Relaxed structures from a DFT study of SiI2N(C(CH3)(NCH(CH3)2))(CH(CH3)2) adsorbed on Si-terminated CoSi2(111)

They can include metastable forms and reference structures, such as a clean host or a free molecule. Learned potentials proposed many of the starting structures, and made any amorphous part.

A slab (C8Co48H17I2N2Si97), relaxed in rev-vdW-DF2 with the first 72 atoms held:
174
Lattice="13.1029 0 0 -6.5515 11.3475 0 0 0 30" pbc="T T F"
Si 4.368 0 6
Si 10.919 0 6
Si 1.092 1.891 6
Si 7.643 1.891 6
Si -2.184 3.783 6
Si 4.368 3.783 6
Si 1.092 5.674 6
Si 7.643 5.674 6
Si -2.184 7.565 6
Si 4.368 7.565 6
Si -5.46 9.456 6
Si 1.092 9.456 6
Co 2.184 0 6.772
Co 8.735 0 6.772
Co -1.092 1.891 6.772
Co 5.46 1.891 6.772
Co 2.184 3.783 6.772
Co 8.735 3.783 6.772
Co -1.092 5.674 6.772
Co 5.459 5.674 6.772
Co -4.368 7.565 6.772
Co 2.184 7.565 6.772
Co -1.092 9.456 6.772
Co 5.459 9.456 6.772
Si 0 0 7.544
Si 6.551 0 7.544
Si 3.276 1.891 7.544
Si 9.827 1.891 7.544
Si 0 3.783 7.544
Si 6.551 3.783 7.544
Si -3.276 5.674 7.544
Si 3.276 5.674 7.544
Si 0 7.565 7.544
Si 6.551 7.565 7.544
Si -3.276 9.456 7.544
Si 3.276 9.456 7.544
Si 2.184 0 9.088
Si 8.735 0 9.088
Si -1.092 1.891 9.088
Si 5.46 1.891 9.088
Si 2.184 3.783 9.088
Si 8.735 3.783 9.088
Si -1.092 5.674 9.088
Si 5.459 5.674 9.088
Si -4.368 7.565 9.088
Si 2.184 7.565 9.088
Si -1.092 9.456 9.088
Si 5.459 9.456 9.088
Co 0 0 9.861
Co 6.551 0 9.861
Co 3.276 1.891 9.861
Co 9.827 1.891 9.861
Co 0 3.783 9.861
Co 6.551 3.783 9.861
Co -3.276 5.674 9.861
Co 3.276 5.674 9.861
Co 0 7.565 9.861
Co 6.551 7.565 9.861
Co -3.276 9.456 9.861
Co 3.276 9.456 9.861
Si 4.368 0 10.633
Si 10.919 0 10.633
Si 1.092 1.891 10.633
Si 7.643 1.891 10.633
Si -2.184 3.783 10.633
Si 4.368 3.783 10.633
Si 1.092 5.674 10.633
Si 7.643 5.674 10.633
Si -2.184 7.565 10.633
Si 4.368 7.565 10.633
Si -5.46 9.456 10.633
Si 1.092 9.456 10.633
Si 6.564 0.022 12.188
Si 3.264 1.891 12.181
Si 9.834 1.889 12.181
Si -0.03 3.781 12.191
Si 6.551 3.784 12.181
Si 3.267 5.677 12.181
Si 9.825 5.67 12.182
Si 6.568 7.541 12.19
Si -0.005 7.565 12.184
Si -3.273 9.452 12.184
Si 3.282 9.451 12.18
Si -6.542 11.332 12.184
Co 4.367 0.005 12.923
Co 1.08 1.889 12.932
Co 4.357 3.784 12.919
Co 1.081 5.672 12.93
Co -2.188 7.561 12.94
Co 4.374 7.562 12.928
Co -5.449 9.439 12.939
Co 1.094 9.459 12.923
Co 4.38 11.338 12.927
Co 7.666 1.922 12.971
Co 10.885 3.782 12.98
Co 7.66 5.645 12.975
Si 8.746 0.003 13.688
Si 5.46 1.9 13.688
Si 12.003 1.889 13.712
Si 2.169 3.78 13.703
Si -1.103 5.672 13.718
Si 5.461 5.668 13.694
Si 8.743 7.548 13.742
Si 2.186 7.563 13.704
Si 5.473 9.442 13.716
Si -1.088 9.466 13.698
Si -4.371 11.342 13.711
Si 8.741 3.792 13.835
Si 4.358 0.016 15.231
Si 1.091 1.887 15.246
Si 4.328 3.79 15.217
Si 1.096 5.679 15.239
Si 4.371 7.571 15.242
Si 1.11 9.46 15.232
Si 4.397 11.315 15.229
Si 7.661 1.919 15.289
Si 10.883 3.808 15.323
Si 7.666 5.657 15.31
Si -2.175 7.573 15.257
Si -5.442 9.43 15.254
Co 8.752 0.002 15.97
Co 5.452 1.905 15.972
Co 12.006 1.885 16.002
Co 2.17 3.784 16.009
Co -1.098 5.688 16.013
Co 5.449 5.674 15.973
Co 2.193 7.566 16.007
Co 5.483 9.439 16.028
Co -1.079 9.484 15.993
Co -4.376 11.344 16.015
Co -4.331 7.522 16.055
Co 8.739 3.815 16.35
Si 0.016 7.584 16.637
Si 6.559 0.017 16.654
Si 9.869 1.826 16.673
Si 3.273 1.895 16.695
Si -0.003 3.793 16.654
Si 6.454 3.789 16.658
Si 3.274 5.669 16.696
Si 6.575 7.551 16.697
Si -3.267 9.476 16.656
Si 3.286 9.461 16.695
Si 6.549 11.344 16.705
Si -3.193 5.727 17.046
H -2.366 7.825 18.236
Si 8.562 3.571 18.541
N -2.725 5.94 18.922
H -0.573 2.654 19.058
C -2.388 7.365 19.238
H 10.312 1.688 19.547
H -0.241 6.941 19.454
H -4.461 7.98 19.46
H -0.697 8.653 19.485
I 7.431 1.454 19.569
N 10.069 3.719 19.563
C -2.571 4.969 19.818
I 7.024 5.215 19.83
C -0.997 7.649 19.825
C -3.507 8.075 19.996
C -0.902 2.469 20.091
H -3.258 9.146 20.07
C 10.678 2.501 20.196
H -0.553 1.464 20.374
H -0.41 3.189 20.759
H -0.975 7.655 20.922
H -3.646 7.686 21.016
H -0.863 5.381 21.091
C -1.949 5.243 21.16
C 10.197 2.184 21.626
H -2.378 6.16 21.578
H 10.157 1.093 21.756
H 9.192 2.577 21.818
H -2.162 4.43 21.853
H 10.886 2.574 22.39

A slab (C8Co48H17I2N2Si97), relaxed in rev-vdW-DF2 with the first 72 atoms held:
174
Lattice="13.1029 0 0 -6.5515 11.3475 0 0 0 30" pbc="T T F"
Si 4.368 0 6
Si 10.919 0 6
Si 1.092 1.891 6
Si 7.643 1.891 6
Si -2.184 3.783 6
Si 4.368 3.783 6
Si 1.092 5.674 6
Si 7.643 5.674 6
Si -2.184 7.565 6
Si 4.368 7.565 6
Si -5.46 9.456 6
Si 1.092 9.456 6
Co 2.184 0 6.772
Co 8.735 0 6.772
Co -1.092 1.891 6.772
Co 5.46 1.891 6.772
Co 2.184 3.783 6.772
Co 8.735 3.783 6.772
Co -1.092 5.674 6.772
Co 5.459 5.674 6.772
Co -4.368 7.565 6.772
Co 2.184 7.565 6.772
Co -1.092 9.456 6.772
Co 5.459 9.456 6.772
Si 0 0 7.544
Si 6.551 0 7.544
Si 3.276 1.891 7.544
Si 9.827 1.891 7.544
Si 0 3.783 7.544
Si 6.551 3.783 7.544
Si -3.276 5.674 7.544
Si 3.276 5.674 7.544
Si 0 7.565 7.544
Si 6.551 7.565 7.544
Si -3.276 9.456 7.544
Si 3.276 9.456 7.544
Si 2.184 0 9.088
Si 8.735 0 9.088
Si -1.092 1.891 9.088
Si 5.46 1.891 9.088
Si 2.184 3.783 9.088
Si 8.735 3.783 9.088
Si -1.092 5.674 9.088
Si 5.459 5.674 9.088
Si -4.368 7.565 9.088
Si 2.184 7.565 9.088
Si -1.092 9.456 9.088
Si 5.459 9.456 9.088
Co 0 0 9.861
Co 6.551 0 9.861
Co 3.276 1.891 9.861
Co 9.827 1.891 9.861
Co 0 3.783 9.861
Co 6.551 3.783 9.861
Co -3.276 5.674 9.861
Co 3.276 5.674 9.861
Co 0 7.565 9.861
Co 6.551 7.565 9.861
Co -3.276 9.456 9.861
Co 3.276 9.456 9.861
Si 4.368 0 10.633
Si 10.919 0 10.633
Si 1.092 1.891 10.633
Si 7.643 1.891 10.633
Si -2.184 3.783 10.633
Si 4.368 3.783 10.633
Si 1.092 5.674 10.633
Si 7.643 5.674 10.633
Si -2.184 7.565 10.633
Si 4.368 7.565 10.633
Si -5.46 9.456 10.633
Si 1.092 9.456 10.633
Si 6.563 0.023 12.188
Si 3.263 1.891 12.181
Si 9.833 1.89 12.181
Si -0.031 3.781 12.191
Si 6.549 3.784 12.181
Si 3.265 5.678 12.181
Si 9.824 5.67 12.182
Si 6.567 7.542 12.19
Si -0.006 7.566 12.184
Si -3.274 9.452 12.184
Si 3.281 9.452 12.18
Si -6.543 11.333 12.184
Co 4.366 0.006 12.923
Co 1.079 1.89 12.932
Co 4.356 3.785 12.919
Co 1.079 5.673 12.931
Co -2.189 7.561 12.941
Co 4.372 7.563 12.929
Co -5.45 9.439 12.938
Co 1.093 9.46 12.924
Co 4.379 11.339 12.927
Co 7.665 1.923 12.971
Co 10.884 3.783 12.981
Co 7.658 5.645 12.975
Si 8.745 0.003 13.688
Si 5.459 1.9 13.688
Si 12.002 1.89 13.713
Si 2.167 3.781 13.703
Si -1.105 5.673 13.72
Si 5.459 5.668 13.693
Si 8.741 7.548 13.741
Si 2.184 7.564 13.704
Si 5.471 9.443 13.716
Si -1.089 9.467 13.699
Si -4.373 11.343 13.71
Si 8.739 3.793 13.835
Si 4.356 0.017 15.23
Si 1.089 1.888 15.246
Si 4.325 3.791 15.217
Si 1.092 5.681 15.24
Si 4.368 7.572 15.243
Si 1.107 9.46 15.233
Si 4.395 11.316 15.229
Si 7.659 1.92 15.29
Si 10.881 3.808 15.324
Si 7.664 5.658 15.311
Si -2.176 7.574 15.258
Si -5.444 9.431 15.254
Co 8.75 0.003 15.97
Co 5.449 1.907 15.971
Co 12.004 1.886 16.003
Co 2.167 3.785 16.01
Co -1.103 5.689 16.017
Co 5.447 5.675 15.972
Co 2.19 7.566 16.008
Co 5.481 9.44 16.028
Co -1.081 9.485 15.994
Co -4.378 11.346 16.014
Co -4.333 7.523 16.054
Co 8.735 3.815 16.351
Si 0.013 7.585 16.641
Si 6.557 0.018 16.654
Si 9.866 1.827 16.674
Si 3.27 1.896 16.695
Si -0.007 3.794 16.657
Si 6.45 3.79 16.657
Si 3.272 5.67 16.695
Si 6.573 7.552 16.695
Si -3.269 9.477 16.654
Si 3.284 9.461 16.695
Si 6.547 11.346 16.706
Si -3.198 5.728 17.048
H -2.389 7.832 18.239
Si 8.552 3.57 18.54
N -2.746 5.947 18.927
H -0.585 2.669 19.079
C -2.416 7.374 19.242
H -4.493 7.981 19.449
H -0.27 6.957 19.47
H -0.731 8.668 19.496
I 7.427 1.447 19.566
H 10.303 1.697 19.564
N 10.052 3.726 19.571
C -2.596 4.979 19.827
I 7.002 5.206 19.827
C -1.03 7.664 19.836
C -3.543 8.083 19.991
C -0.917 2.489 20.112
H -3.299 9.154 20.063
C 10.663 2.513 20.211
H -0.563 1.488 20.403
H -0.431 3.217 20.776
H -1.013 7.671 20.933
H -3.687 7.697 21.011
H -0.903 5.401 21.117
C -1.989 5.26 21.175
C 10.177 2.198 21.64
H -2.425 6.177 21.585
H 10.136 1.107 21.772
H 9.17 2.592 21.827
H -2.207 4.449 21.868
H 10.862 2.59 22.406

A slab (C8Co48H17I2N2Si97), relaxed in rev-vdW-DF2 with the first 72 atoms held:
174
Lattice="13.1029 0 0 -6.5515 11.3475 0 0 0 30" pbc="T T F"
Si 4.368 0 6
Si 10.919 0 6
Si 1.092 1.891 6
Si 7.643 1.891 6
Si -2.184 3.783 6
Si 4.368 3.783 6
Si 1.092 5.674 6
Si 7.643 5.674 6
Si -2.184 7.565 6
Si 4.368 7.565 6
Si -5.46 9.456 6
Si 1.092 9.456 6
Co 2.184 0 6.772
Co 8.735 0 6.772
Co -1.092 1.891 6.772
Co 5.46 1.891 6.772
Co 2.184 3.783 6.772
Co 8.735 3.783 6.772
Co -1.092 5.674 6.772
Co 5.459 5.674 6.772
Co -4.368 7.565 6.772
Co 2.184 7.565 6.772
Co -1.092 9.456 6.772
Co 5.459 9.456 6.772
Si 0 0 7.544
Si 6.551 0 7.544
Si 3.276 1.891 7.544
Si 9.827 1.891 7.544
Si 0 3.783 7.544
Si 6.551 3.783 7.544
Si -3.276 5.674 7.544
Si 3.276 5.674 7.544
Si 0 7.565 7.544
Si 6.551 7.565 7.544
Si -3.276 9.456 7.544
Si 3.276 9.456 7.544
Si 2.184 0 9.088
Si 8.735 0 9.088
Si -1.092 1.891 9.088
Si 5.46 1.891 9.088
Si 2.184 3.783 9.088
Si 8.735 3.783 9.088
Si -1.092 5.674 9.088
Si 5.459 5.674 9.088
Si -4.368 7.565 9.088
Si 2.184 7.565 9.088
Si -1.092 9.456 9.088
Si 5.459 9.456 9.088
Co 0 0 9.861
Co 6.551 0 9.861
Co 3.276 1.891 9.861
Co 9.827 1.891 9.861
Co 0 3.783 9.861
Co 6.551 3.783 9.861
Co -3.276 5.674 9.861
Co 3.276 5.674 9.861
Co 0 7.565 9.861
Co 6.551 7.565 9.861
Co -3.276 9.456 9.861
Co 3.276 9.456 9.861
Si 4.368 0 10.633
Si 10.919 0 10.633
Si 1.092 1.891 10.633
Si 7.643 1.891 10.633
Si -2.184 3.783 10.633
Si 4.368 3.783 10.633
Si 1.092 5.674 10.633
Si 7.643 5.674 10.633
Si -2.184 7.565 10.633
Si 4.368 7.565 10.633
Si -5.46 9.456 10.633
Si 1.092 9.456 10.633
Si 6.541 0 12.182
Si 3.269 1.887 12.184
Si 9.847 1.871 12.189
Si 0.009 3.775 12.188
Si 6.559 3.781 12.177
Si 3.276 5.689 12.183
Si 9.835 5.656 12.183
Si -0.014 7.562 12.182
Si 6.564 7.582 12.189
Si -3.296 9.455 12.185
Si 3.266 9.451 12.185
Si -6.543 11.344 12.18
Co 7.653 1.89 12.923
Co -2.169 3.766 12.939
Co 4.368 3.787 12.915
Co 1.086 5.68 12.928
Co 7.656 5.671 12.925
Co -2.199 7.558 12.93
Co 4.377 7.579 12.948
Co 1.07 9.452 12.931
Co -2.193 11.344 12.94
Co 1.093 1.884 12.954
Co -5.467 9.476 13
Co 4.386 11.318 12.963
Si 5.466 1.894 13.692
Si 12.02 1.869 13.726
Si 2.186 3.794 13.705
Si 8.751 3.773 13.711
Si -1.097 5.664 13.719
Si 5.474 5.684 13.678
Si 2.182 7.573 13.71
Si 8.727 7.565 13.724
Si -1.122 9.445 13.716
Si 2.182 11.335 13.679
Si 2.191 0.016 13.771
Si 5.462 9.446 13.795
Si 4.395 0.003 15.235
Si 7.657 1.892 15.232
Si 4.386 3.808 15.207
Si 7.683 5.637 15.228
Si 1.066 5.694 15.238
Si -2.183 7.519 15.233
Si 1.009 9.442 15.239
Si 1.123 1.894 15.274
Si -2.156 3.739 15.258
Si 4.357 7.559 15.259
Si -5.452 9.502 15.313
Si 4.368 11.308 15.288
Co -1.043 1.821 16.03
Co 5.483 1.9 15.991
Co 2.18 3.836 16.006
Co 8.764 3.752 16.023
Co -1.1 5.646 16.029
Co 5.479 5.663 15.963
Co 2.153 7.579 16.012
Co 8.735 7.559 16.026
Co -1.199 9.439 16.036
Co 2.163 11.325 15.952
Co 2.294 0.103 16.125
Co 5.434 9.415 16.216
Si 3.341 2.042 16.618
Si 6.593 7.494 16.64
Si 9.86 1.859 16.676
Si 0.003 3.767 16.71
Si 6.569 3.788 16.697
Si 3.29 5.702 16.674
Si 9.817 5.662 16.714
Si -0.034 7.571 16.72
Si 3.191 9.448 16.677
Si -0.001 11.333 16.651
Si -6.501 11.301 16.815
Si -3.395 9.413 16.861
N -4.015 10.703 18.08
H -2.037 11.259 18.142
Si 5.5 9.281 18.463
C -5.487 10.903 18.522
H 1.24 1.714 18.88
C -2.798 11.097 18.925
H 3.331 1.907 19.202
N 7.034 9.726 19.166
H -2.267 8.99 19.273
C 0.843 0.813 19.369
H -0.244 0.95 19.48
I 4.684 7.14 19.62
H -4.292 7.782 19.609
I 3.625 10.801 19.6
C 3.753 1.045 19.738
C -2.237 9.96 19.791
H 4.808 1.288 19.941
H -1.177 10.181 19.997
H 1.269 0.735 20.377
H 7.416 7.193 20.535
C 8.201 7.959 20.506
C 7.611 9.371 20.495
H -4.654 10.071 20.619
H 3.242 0.947 20.705
H -2.749 9.859 20.757
H -4.266 7.827 21.395
H 5.806 8.945 21.667
C 6.67 9.622 21.677
H 6.294 10.654 21.682
H 7.22 9.45 22.616
